Relaxed point defects in Zr5NbC6 (C2/m)

Each is one defect in a periodic cell, named by the atoms that it adds and removes. Nearby atoms may have rearranged, and its site needn't be the most stable one. Unless it was free, the lattice is the bulk crystal's, which may come from another functional.

One interstitial H atom (C24HNb4Zr20), relaxed in r2SCAN with the lattice free:
49
Lattice="4.7683 -4.9625 -5.4055 -9.5366 0 10.8109 -11.4323 9.9251 0.0039" pbc="T T T"
C -2.833 1.624 -4.036
C -5.69 3.345 -4.037
Zr 0.961 -1.654 -2.706
Nb -1.862 -0.002 -2.742
Zr -4.763 1.72 -2.748
C -0.973 -1.622 -1.385
C -3.73 -0.002 -1.354
C -6.633 4.961 -1.378
C -9.543 6.587 -1.38
Zr -0.001 -3.311 -0.009
Zr -2.858 -1.671 0.01
Zr -0.007 -0.002 -0.013
Zr -2.858 1.668 0.01
Zr -5.719 3.305 -0.01
Zr -8.574 4.961 -0.004
Zr -5.764 -0.002 0.071
C -1.89 -3.341 1.37
C -4.748 -1.623 1.376
C -1.945 -0.002 1.361
C -4.748 1.62 1.376
C -7.602 3.336 1.369
C -10.513 4.961 1.372
Zr -3.808 -3.311 2.699
Nb -3.818 -0.002 2.708
Zr -6.669 1.654 2.708
Zr -9.532 3.24 2.657
Nb -12.379 4.961 2.701
Zr -12.393 8.277 2.699
H -9.567 4.961 3.69
C -5.679 -0.002 4.034
C -8.597 1.616 4.02
C -11.447 3.337 4.028
C -14.255 4.961 4.031
C -11.447 6.585 4.028
C -14.311 8.298 4.025
Zr -4.77 -1.654 5.397
Zr -7.624 -0.002 5.404
Zr -10.487 1.655 5.396
Zr -13.345 3.309 5.39
Zr -13.345 6.613 5.39
C -6.658 -1.624 6.776
C -9.58 -0.002 6.776
C -12.421 4.961 6.776
C -15.227 6.577 6.774
Zr -11.437 3.305 8.113
Nb -14.301 4.961 8.106
Zr -17.161 6.608 8.104
C -10.51 1.619 9.426
C -13.365 3.344 9.426

One interstitial O atom (C36Nb6OZr30), relaxed in r2SCAN with the lattice free:
73
Lattice="0.0005 -9.9375 0.0038 -8.6076 -4.9683 -0.0017 9.5657 0.0037 -10.8208" pbc="T T T"
Zr 6.694 -8.281 -10.81
Zr 6.696 -4.965 -10.817
C 4.79 -11.563 -9.455
C 7.627 -9.927 -9.475
C 4.793 -8.293 -9.46
C 4.741 -4.969 -9.454
C 7.679 -3.357 -9.46
C 1.934 -13.284 -9.443
C 1.876 -9.935 -9.45
C 1.942 -6.588 -9.447
C 7.668 -6.593 -9.445
Zr 0.004 -13.245 -8.123
Zr 2.867 -11.591 -8.122
Nb 5.756 -9.979 -8.116
Nb 0.003 -9.934 -8.126
Zr 2.877 -8.282 -8.122
Zr 0.003 -6.619 -8.142
Zr 5.742 -6.627 -8.119
Nb 2.87 -4.969 -8.131
Zr 5.736 -3.309 -8.137
C -1.945 -6.559 -7.053
C -1.913 -13.273 -6.784
C 0.942 -11.566 -6.79
C -1.862 -9.938 -6.789
C 3.854 -9.948 -6.783
C 0.932 -8.328 -6.791
C 3.808 -6.593 -6.805
C 0.99 -4.962 -6.788
C 3.803 -3.337 -6.788
Zr -3.829 -13.242 -5.402
Zr -0.956 -11.601 -5.409
Zr 1.912 -9.939 -5.413
Zr -0.939 -8.321 -5.431
Zr 1.927 -6.624 -5.405
Zr -0.935 -4.952 -5.433
Zr 4.776 -4.982 -5.401
Zr 1.915 -3.313 -5.415
Zr 4.754 -1.654 -5.429
O -1.906 -6.638 -4.763
C -0.03 -9.939 -4.053
C 0.016 -3.342 -4.054
C 2.884 -1.631 -4.054
C -2.855 -11.573 -4.035
C 2.887 -8.308 -4.029
C 2.846 -4.97 -4.037
C -2.932 -8.523 -3.928
C 0.243 -6.563 -3.935
C -3.041 -4.798 -3.943
Zr -4.783 -11.591 -2.689
Nb -1.946 -9.916 -2.729
Zr -4.796 -8.295 -2.698
Zr 0.973 -8.288 -2.697
Zr -1.912 -6.625 -2.691
Nb 0.956 -5.01 -2.729
Nb -4.751 -4.948 -2.735
Zr -1.917 -3.303 -2.702
Zr 0.955 -1.655 -2.704
C -6.702 -11.568 -1.363
C -3.804 -9.951 -1.355
C -6.703 -8.291 -1.363
C -0.98 -8.303 -1.374
C -3.831 -6.593 -1.375
C -6.68 -4.973 -1.361
C -0.922 -4.984 -1.368
C -3.847 -3.33 -1.365
C -0.96 -1.648 -1.361
Zr -5.742 -13.251 0
Zr -2.868 -11.595 -0.019
Zr -5.737 -9.934 0.002
Zr -0.008 -9.936 -0.002
Zr -5.736 -6.621 -0.009
Zr 0.002 -6.623 -0.001
Zr 0.002 -3.318 -0.005

One interstitial B atom (BC36Nb6Zr30), relaxed in r2SCAN with the lattice free:
73
Lattice="0.0365 -9.9635 -0.0287 -8.5747 -4.9501 -0.0019 9.5694 -0.0664 -10.8046" pbc="T T T"
Zr 1.032 -11.659 -10.815
Zr 6.737 -11.682 -10.833
Zr 3.867 -10.021 -10.807
Zr 1.024 -8.376 -10.81
Zr 3.862 -6.688 -10.791
Zr 6.717 -5.037 -10.792
Zr 3.854 -3.371 -10.8
Zr 6.704 -8.308 -10.745
C 2.001 -13.373 -9.463
C 4.864 -11.653 -9.466
C 1.923 -9.988 -9.451
C 7.656 -10.031 -9.463
C 1.96 -6.654 -9.451
C 7.691 -3.405 -9.454
C 4.83 -8.386 -9.429
C 7.705 -6.668 -9.431
C 4.772 -5.033 -9.435
Zr 0.079 -13.34 -8.149
Zr 2.937 -11.674 -8.138
Nb 0.062 -10.003 -8.13
Nb 5.788 -10.029 -8.126
Zr 2.911 -8.352 -8.117
Zr 0.046 -6.681 -8.124
Zr 5.76 -6.691 -8.115
Nb 2.898 -5.025 -8.105
Zr 5.76 -3.381 -8.106
C -1.862 -13.359 -6.821
C 1.007 -11.633 -6.821
C -1.816 -9.998 -6.792
C 3.897 -9.996 -6.781
C 0.971 -8.378 -6.769
C -1.881 -6.654 -6.787
C 3.854 -6.655 -6.771
C 1.04 -5.033 -6.789
C 3.843 -3.415 -6.786
Zr -0.865 -11.721 -5.547
Zr -3.76 -9.974 -5.413
Zr 1.984 -10.021 -5.447
Zr 4.823 -8.38 -5.44
Zr -0.918 -8.335 -5.418
Zr 1.958 -6.704 -5.414
Zr -0.911 -5.029 -5.42
Zr 1.948 -3.378 -5.422
Zr 4.79 -1.705 -5.418
C 0.095 -3.472 -4.058
C -2.614 -11.545 -3.952
C -0.134 -10.109 -3.959
C 2.921 -8.37 -4.041
C -2.844 -8.277 -4.035
C 0.056 -6.651 -4.037
C -2.879 -4.999 -4.05
C 2.866 -5.024 -4.041
C 2.903 -1.662 -4.048
B -1.122 -11.263 -3.263
Zr -4.725 -11.619 -2.707
Zr -4.787 -8.26 -2.698
Zr 0.989 -8.324 -2.706
Zr -1.893 -6.586 -2.698
Nb -4.756 -4.968 -2.686
Nb 0.985 -5.011 -2.741
Zr -1.898 -3.451 -2.699
Zr 1.073 -1.734 -2.699
Nb -2.09 -9.581 -2.549
C -1.004 -1.568 -1.586
C -6.641 -11.607 -1.396
C -6.666 -8.326 -1.368
C -0.954 -8.27 -1.353
C -3.833 -6.572 -1.365
C -6.624 -4.975 -1.372
C -0.892 -4.994 -1.363
C -3.819 -3.355 -1.381
C -3.795 -9.915 -1.348
Zr 0.003 0 -0.003

One interstitial N atom (C36NNb6Zr30), relaxed in r2SCAN with the lattice free:
73
Lattice="8.5992 5.0068 0.0548 8.5673 -4.9516 0.0044 9.5058 -0.0241 -10.7975" pbc="T T T"
Zr 18.074 -4.965 -10.781
Zr 15.189 -3.311 -10.775
Zr 20.941 -3.281 -10.761
Zr 12.361 -1.648 -10.792
Zr 15.223 0.021 -10.764
Zr 20.984 0.051 -10.756
Zr 18.175 -1.464 -10.628
C 19.078 -3.307 -9.367
C 16.204 -1.57 -9.362
C 21.927 -1.583 -9.379
C 13.283 0.016 -9.411
C 24.739 0.064 -9.397
C 16.205 1.664 -9.38
C 21.942 1.683 -9.374
C 19.068 3.405 -9.377
C 19.043 0.105 -9.328
Zr 17.136 -3.28 -8.063
Zr 14.275 -1.637 -8.081
Nb 11.422 0.03 -8.079
Zr 14.284 1.684 -8.07
Zr 20.014 -1.606 -8.031
Nb 22.86 0.048 -8.028
Nb 17.134 0.056 -8.035
Zr 20.02 1.724 -8.035
Zr 17.153 3.36 -8.043
C 15.201 -3.336 -6.769
C 12.344 -1.607 -6.757
C 9.546 0.011 -6.751
C 18.078 -1.591 -6.737
C 15.273 0.032 -6.741
C 21 0.043 -6.726
C 12.353 1.644 -6.749
C 18.077 1.675 -6.716
C 15.227 3.384 -6.726
Zr 13.313 -3.304 -5.382
Zr 10.459 -1.645 -5.388
Zr 16.183 -1.642 -5.381
Zr 7.605 -0.001 -5.393
Zr 13.317 0.02 -5.385
Zr 10.466 1.667 -5.373
Zr 16.184 1.683 -5.371
Zr 19.04 0.041 -5.348
Zr 13.342 3.33 -5.348
C 14.249 -1.682 -4.065
C 11.41 -3.335 -4.004
C 8.568 -1.628 -3.987
C 5.663 -0.021 -4.011
C 11.376 0.022 -4.001
C 17.114 -0.002 -4.042
C 8.586 1.634 -4.003
C 14.26 1.649 -4.047
C 11.454 3.376 -3.973
Nb 15.162 -0.099 -2.785
Zr 9.533 -3.295 -2.708
Zr 6.642 -1.633 -2.704
Zr 12.361 -1.631 -2.674
Nb 3.797 0.004 -2.7
Nb 9.524 0.036 -2.656
Zr 6.667 1.656 -2.674
Zr 12.373 1.686 -2.673
Zr 9.53 3.335 -2.671
C 15.936 1.261 -1.663
C 4.757 -1.62 -1.363
C 1.914 0.025 -1.366
C 4.735 1.635 -1.359
C 10.47 -1.564 -1.339
C 13.321 0.006 -1.335
C 7.675 0.057 -1.334
C 10.47 1.678 -1.336
C 7.603 3.304 -1.348
N 7.849 -2.872 -0.977
Zr 14.291 -1.609 0.037
Zr 8.584 1.75 0.036

One interstitial Cl atom (C36ClNb6Zr30), relaxed in r2SCAN with the lattice free:
73
Lattice="0.0113 -9.9477 -0.0095 -8.6616 -4.9641 0.041 9.6938 -0.0211 -10.9331" pbc="T T T"
Zr 1.081 -8.26 -10.892
Zr 3.984 -6.646 -10.874
Zr 6.905 -11.471 -10.825
Zr 9.565 -9.918 -10.808
Zr 6.96 -5.073 -10.822
Zr 3.79 -13.218 -10.746
C 4.914 -11.585 -9.568
C 4.891 -4.951 -9.57
C 7.807 -3.328 -9.561
C 2.013 -13.241 -9.475
C 1.995 -9.915 -9.533
C 7.693 -9.916 -9.494
C 4.925 -8.29 -9.542
C 2.033 -6.594 -9.492
C 7.822 -6.596 -9.546
Zr 0.095 -13.221 -8.152
Zr 2.973 -11.565 -8.18
Nb 0.128 -9.924 -8.151
Nb 5.864 -9.889 -8.19
Zr 2.989 -8.269 -8.205
Zr 5.876 -6.618 -8.194
Zr 5.88 -3.312 -8.228
Zr 0.104 -6.625 -8.146
Nb 2.958 -4.98 -8.113
C 1.039 -11.532 -6.855
C 3.997 -9.929 -6.899
C 1.038 -8.304 -6.853
C 3.925 -6.559 -6.884
C 1.105 -4.967 -6.85
C 3.931 -3.342 -6.876
C -1.851 -13.258 -6.844
C -1.792 -9.925 -6.828
C -1.841 -6.581 -6.833
Zr 4.947 -1.692 -5.59
Zr -3.739 -13.22 -5.467
Zr -0.855 -11.562 -5.48
Zr -3.743 -9.91 -5.47
Zr 2.004 -9.914 -5.524
Zr -0.875 -8.27 -5.466
Zr 2.002 -6.618 -5.487
Zr -0.838 -4.95 -5.479
Zr 2.013 -3.281 -5.474
C 3.028 -1.647 -4.186
C -2.781 -11.54 -4.057
C 0.062 -9.91 -4.07
C -2.766 -8.314 -4.081
C 3.026 -8.298 -4.148
C 0.114 -6.579 -4.075
C -2.755 -4.942 -4.129
C 2.936 -4.936 -4.111
C 0.121 -3.305 -4.09
Nb -4.625 -5.169 -3.099
Zr -4.818 -11.431 -2.835
Zr 1 -8.225 -2.772
Zr -1.661 -3.255 -2.826
Nb -1.877 -9.914 -2.737
Zr -4.73 -8.273 -2.733
Zr -1.832 -6.61 -2.747
Nb 1.038 -4.941 -2.736
Zr 1.037 -1.613 -2.734
C -6.088 -4.939 -1.762
C -6.693 -11.545 -1.374
C -3.766 -9.917 -1.386
C -6.691 -8.264 -1.371
C -0.95 -8.281 -1.393
C -3.764 -6.586 -1.419
C -0.853 -4.933 -1.393
Cl -3.805 -3.307 -1.392
C -0.978 -1.609 -1.382
C -7.112 -4.913 -0.998
Zr -8.624 -11.549 0.03
Zr -5.736 -9.913 0.01
Zr -2.865 -8.231 -0.01

One interstitial F atom (C36FNb6Zr30), relaxed in r2SCAN with the lattice free:
73
Lattice="0.0012 -9.9415 0.0052 -8.6082 -4.9697 -0.0012 9.5665 0.0045 -10.8233" pbc="T T T"
Zr 6.705 -8.285 -10.813
Zr 6.705 -4.963 -10.817
C 1.947 -13.291 -9.45
C 4.806 -11.566 -9.468
C 1.888 -9.935 -9.46
C 7.636 -9.933 -9.481
C 4.805 -8.298 -9.465
C 1.95 -6.59 -9.454
C 4.753 -4.968 -9.461
C 7.689 -3.352 -9.472
C 7.682 -6.593 -9.445
Zr 0.018 -13.244 -8.135
Zr 2.873 -11.594 -8.135
Nb 0.016 -9.951 -8.138
Nb 5.773 -9.982 -8.131
Zr 2.887 -8.284 -8.131
Zr 0.011 -6.625 -8.149
Zr 5.751 -6.628 -8.126
Nb 2.877 -4.969 -8.142
Zr 5.748 -3.306 -8.143
C -1.938 -6.559 -7.04
C -1.897 -13.279 -6.789
C 0.953 -11.568 -6.806
C 3.862 -9.955 -6.789
C -1.849 -9.943 -6.794
C 0.944 -8.331 -6.794
C 3.82 -6.595 -6.805
C 0.999 -4.96 -6.793
C 3.813 -3.329 -6.795
Zr -0.902 -8.377 -5.458
Zr -0.891 -4.91 -5.464
Zr 4.712 -1.648 -5.461
Zr -3.816 -13.246 -5.408
Zr -0.942 -11.608 -5.419
Zr -3.819 -9.95 -5.409
Zr 1.923 -9.943 -5.424
Zr 1.938 -6.626 -5.411
Zr 1.928 -3.31 -5.427
F -1.894 -6.644 -4.767
C -0.017 -9.943 -4.069
C 0.027 -3.342 -4.069
C 2.897 -1.631 -4.069
C -2.843 -11.573 -4.036
C 2.903 -8.314 -4.032
C 2.853 -4.974 -4.041
C -3.02 -4.819 -3.961
C -2.909 -8.512 -3.943
C 0.235 -6.564 -3.948
Zr -4.77 -11.595 -2.698
Nb -1.944 -9.929 -2.735
Zr -4.78 -8.296 -2.705
Zr 0.982 -8.287 -2.705
Nb 0.981 -5.015 -2.737
Nb -4.743 -4.935 -2.742
Zr -1.906 -3.308 -2.711
Zr 0.967 -1.656 -2.71
Zr -1.901 -6.626 -2.637
C -6.692 -11.569 -1.373
C -3.788 -9.955 -1.367
C -6.692 -8.293 -1.376
C -0.969 -8.299 -1.373
C -3.814 -6.6 -1.376
C -6.666 -4.973 -1.373
C -0.917 -4.99 -1.369
C -3.838 -3.334 -1.378
C -0.952 -1.648 -1.376
Zr -5.731 -13.255 -0.006
Zr -8.593 -11.596 -0.003
Zr -2.856 -11.602 -0.021
Zr -5.725 -9.938 -0.004
Zr 0.003 -9.941 -0.007
Zr -8.596 -8.289 -0.01
Zr -5.727 -6.622 -0.015
